Relaxed surfaces of PtGe (Pnma)

Miller indices refer to the conventional cell with roughly a = 5.8 Å, b = 3.7 Å, c = 6.1 Å. A slab's termination, or an adsorbate's site, needn't be the most stable one. Unless it was free, the lattice is the bulk crystal's, which may come from another functional.

A (011) slab with H added as an adsorbate (Ge24HPt24), relaxed in RPBE with the first 24 atoms held:
49
Lattice="5.8677 7.2752 0 -5.8677 7.2752 0 0 0 22.8522" pbc="T T F"
Ge -1.095 4.48 5.848
Ge -1.838 8.118 5.848
Ge 4.029 8.118 5.848
Ge -1.095 11.755 5.848
Pt -0.042 2.303 6.963
Pt -2.892 5.94 6.963
Pt 2.975 5.94 6.963
Pt -0.042 9.578 6.963
Pt -0.07 6.66 7.107
Pt -2.864 10.297 7.107
Pt 3.003 10.297 7.107
Pt -0.07 13.935 7.107
Ge 1.074 4.485 7.784
Ge -4.008 8.122 7.784
Ge 1.859 8.122 7.784
Ge 1.074 11.76 7.784
Ge -1.176 2.653 9.155
Ge -1.758 6.29 9.155
Ge 4.11 6.29 9.155
Ge -1.176 9.928 9.155
Pt -0.067 0.579 10.22
Pt -2.867 4.217 10.22
Pt 3 4.217 10.22
Pt -0.067 7.854 10.22
Pt 0.058 4.741 10.148
Pt -3.018 8.382 10.127
Pt 2.884 8.378 10.15
Pt 0.065 12.019 10.134
Ge 1.17 2.672 11.215
Ge -4.114 6.306 11.204
Ge 1.771 6.296 11.184
Ge 1.175 9.953 11.172
Ge -1.124 8.099 12.542
Ge -1.881 4.491 12.578
Ge 4.793 8.11 12.569
Ge -1.877 11.716 12.571
Pt 0.078 5.936 13.241
Pt -3.032 9.561 13.264
Pt 2.879 9.595 13.28
Pt 0.031 13.206 13.259
Pt 0.012 3.015 13.408
Pt 2.917 6.613 13.401
Pt -3.012 6.658 13.408
Pt 0.053 10.286 13.374
Ge 1.095 8.098 14.328
Ge 1.82 4.457 14.534
Ge -4.801 8.116 14.544
Ge 1.812 11.77 14.532
H 0.843 8.093 15.865

A (011) slab with H added as an adsorbate (Ge24HPt24), relaxed in RPBE with the first 24 atoms held:
49
Lattice="5.8677 7.2752 0 -5.8677 7.2752 0 0 0 22.8522" pbc="T T F"
Ge -1.095 4.48 5.848
Ge -1.838 8.118 5.848
Ge 4.029 8.118 5.848
Ge -1.095 11.755 5.848
Pt -0.042 2.303 6.963
Pt -2.892 5.94 6.963
Pt 2.975 5.94 6.963
Pt -0.042 9.578 6.963
Pt -0.07 6.66 7.107
Pt -2.864 10.297 7.107
Pt 3.003 10.297 7.107
Pt -0.07 13.935 7.107
Ge 1.074 4.485 7.784
Ge -4.008 8.122 7.784
Ge 1.859 8.122 7.784
Ge 1.074 11.76 7.784
Ge -1.176 2.653 9.155
Ge -1.758 6.29 9.155
Ge 4.11 6.29 9.155
Ge -1.176 9.928 9.155
Pt -0.067 0.579 10.22
Pt -2.867 4.217 10.22
Pt 3 4.217 10.22
Pt -0.067 7.854 10.22
Pt 0.075 4.741 10.144
Pt -3.011 8.379 10.124
Pt 2.855 8.391 10.148
Pt 0.066 12.021 10.136
Ge 1.174 2.668 11.208
Ge -4.1 6.304 11.2
Ge 1.762 6.317 11.201
Ge 1.172 9.952 11.263
Ge -1.832 4.492 12.549
Ge -1.038 8.135 12.578
Ge 4.809 8.123 12.565
Ge -1.819 11.752 12.562
Pt -2.999 9.58 13.194
Pt 0.103 13.238 13.246
Pt 0.094 5.958 13.251
Pt 2.891 9.586 13.251
Pt 0.046 3.033 13.404
Pt 2.926 6.65 13.377
Pt -2.947 6.664 13.381
Pt 0.055 10.324 13.588
Ge 1.855 4.481 14.505
Ge -4.759 8.12 14.481
Ge 1.16 8.098 14.543
Ge 1.938 11.756 14.563
H -0.597 10.537 15.043
